Relaxed structures from a DFT study of N on O's site in amorphous Ga-Zn oxide (Ga:Zn = 5:1)

They can include metastable forms and reference structures, such as a clean host or a free molecule. Learned potentials proposed many of the starting structures, and made any amorphous part.

A periodic cell (Ga60NO101Zn12, charge -1), relaxed in HSE06:
174
Lattice="12.78 0 0 0 12.78 0 0 0 12.78" pbc="T T T"
O 12.093 0.097 0.009
O 12.12 5.312 0.167
Ga 9.942 8.721 0.237
Zn 9.466 3.948 0.278
Ga 0.948 6.136 0.332
O 6.77 5.209 0.415
O 1.79 4.498 0.507
Ga 7.17 9.268 0.638
O 10.78 10.407 0.586
O 4.981 2.183 0.722
O 8.229 2.421 0.799
O 8.335 7.815 0.77
O 10.951 2.705 0.88
Ga 0.062 3.44 0.916
O 0.689 9.541 0.892
O 2.255 12.578 0.918
Zn 4.89 4.263 1.243
Ga 0.549 0.166 1.449
Ga 7.908 6.181 1.44
Ga 8.037 12.354 1.36
Zn 3.988 0.59 1.54
Ga 4.548 7.524 1.53
Ga 6.591 2.181 1.617
O 9.518 5.362 1.61
O 10.98 8.258 1.758
O 7.787 10.601 1.815
O 1.256 6.789 2.02
O 6.087 8.385 2.029
O 0.787 1.921 2.137
O 9.518 0.262 2.199
Ga 9.681 2.124 2.231
O 4.298 5.876 2.158
Ga 1.482 8.628 2.228
O 3.32 8.795 2.177
Ga 11.685 9.988 2.235
O 6.711 0.487 2.276
Zn 10.573 6.616 2.532
O 12.642 4.34 2.632
O 12.365 11.889 2.613
O 5.999 3.47 2.766
O 4.471 11.989 2.934
O 7.183 6.179 3.141
O 3.734 1.866 3.222
Ga 1.309 5.387 3.223
O 8.685 3.278 3.4
O 0.272 9.214 3.448
Ga 8.53 10.391 3.492
O 10.329 10.642 3.464
Ga 10.839 12.508 3.539
O 11.001 1.739 3.604
Ga 1.985 1.959 3.612
Ga 6.734 7.926 3.789
Ga 12.191 3.059 3.922
O 2.696 4.392 3.879
Ga 7.086 4.498 3.884
Ga 5.943 12.656 3.943
O 8.447 8.627 3.956
Ga 3.831 9.053 3.971
Zn 4.197 5.707 4.102
Ga 3.242 11.987 4.296
Ga 4.843 2.727 4.438
O 10.579 6.788 4.437
O 7.462 11.629 4.414
O 1.755 0.285 4.489
O 3.297 7.388 4.546
O 5.519 9.332 4.516
O 2.611 10.275 4.587
O 6.325 1.575 4.789
O 0.942 2.795 4.887
O 5.444 4.451 4.963
O 0.73 5.69 4.958
Ga 9.392 3.563 5.056
Ga 0.83 9.744 5.103
O 11.148 4.028 5.187
Ga 9.78 8.323 5.325
Ga 11.738 5.779 5.37
O 10.476 12.479 5.394
O 8.098 4.794 5.483
O 6.357 7.269 5.522
O 4.549 12.544 5.465
Ga 2.006 4.25 5.701
O 11.49 8.892 5.94
O 0.135 11.203 5.89
O 3.678 2.596 6
Ga 0.842 0.064 6.151
O 9.054 2.153 6.155
O 1.257 8.311 6.242
Ga 7.731 11.287 6.218
Ga 7.262 1.58 6.411
Ga 2.784 7.233 6.35
Ga 5.67 8.845 6.408
N 9.083 10.03 6.38
O 3.243 5.467 6.507
Ga 7.498 6.21 6.506
Zn 10.954 10.801 6.473
Ga 10.466 1.028 6.594
O 8.975 7.308 6.745
Ga 3.915 0.923 6.769
O 12.345 1.332 6.814
O 6.143 10.569 6.916
Zn 4.966 4.372 6.959
O 4 8.436 7.098
O 11.892 6.241 7.151
Ga 12.502 7.993 7.189
O 2.275 0.123 7.3
O 7.356 12.752 7.254
O 6.277 2.728 7.363
O 1.288 4.028 7.415
Ga 8.481 8.873 7.716
O 6.289 5.696 7.821
Ga 0.056 2.72 7.961
O 6.738 8.37 8.025
O 9.945 0.909 8.348
O 11.76 11.393 8.319
O 4.588 0.285 8.385
O 11.237 3.566 8.449
Ga 5.81 11.629 8.405
Ga 11.214 5.382 8.618
O 1.856 10.334 8.641
O 2.015 7.521 8.706
Ga 3.254 9.022 8.719
O 4.408 3.746 8.844
Ga 2.586 3.755 8.822
O 12.153 8.588 8.862
Ga 2.911 11.973 8.889
Ga 5.929 7.074 9.001
O 1.422 2.322 9.127
Ga 6.198 3.009 9.147
O 9.693 6.283 9.158
Ga 0.122 10.257 9.161
O 4.29 10.643 9.155
Zn 9.633 2.619 9.288
O 9.139 9.341 9.337
O 7.995 3.74 9.366
Ga 11.026 12.668 9.377
O 4.539 7.993 9.836
Zn 10.5 8.099 9.789
O 6.979 11.416 9.95
Ga 1.274 6.529 9.992
Ga 8.406 5.345 10.111
O 12.273 5.906 10.054
O 2.164 4.928 10.234
O 12.194 0.944 10.272
O 2.08 12.565 10.435
O 6.807 6.293 10.479
Ga 8.624 10.641 10.521
O 6.327 1.991 10.644
Ga 1.271 1.448 10.746
O 10.181 11.692 10.733
O 12.774 10.305 11.043
O 9.769 2.008 11.143
O 2.878 2.304 11.355
Ga 4.506 8.928 11.436
O 9.596 5.002 11.476
Zn 7.959 1.61 11.645
Zn 4.683 1.692 11.601
Ga 11.135 5.989 11.596
Ga 6.157 11.693 11.622
O 1.286 7.333 11.734
O 10.793 7.779 11.655
O 2.894 9.778 11.653
Ga 2.754 4.049 11.78
Ga 11.4 1.659 11.923
Ga 5.696 5.901 11.916
O 0.249 2.563 12.038
Ga 1.176 9.211 11.981
Ga 11.497 11.322 12.021
Zn 2.866 11.767 12.039
O 4.65 12.542 12.045
O 4.459 4.595 12.067
O 8.519 9.731 12.073
O 5.832 9.937 12.235
O 7.625 12.56 12.374
O 4.741 7.413 12.482
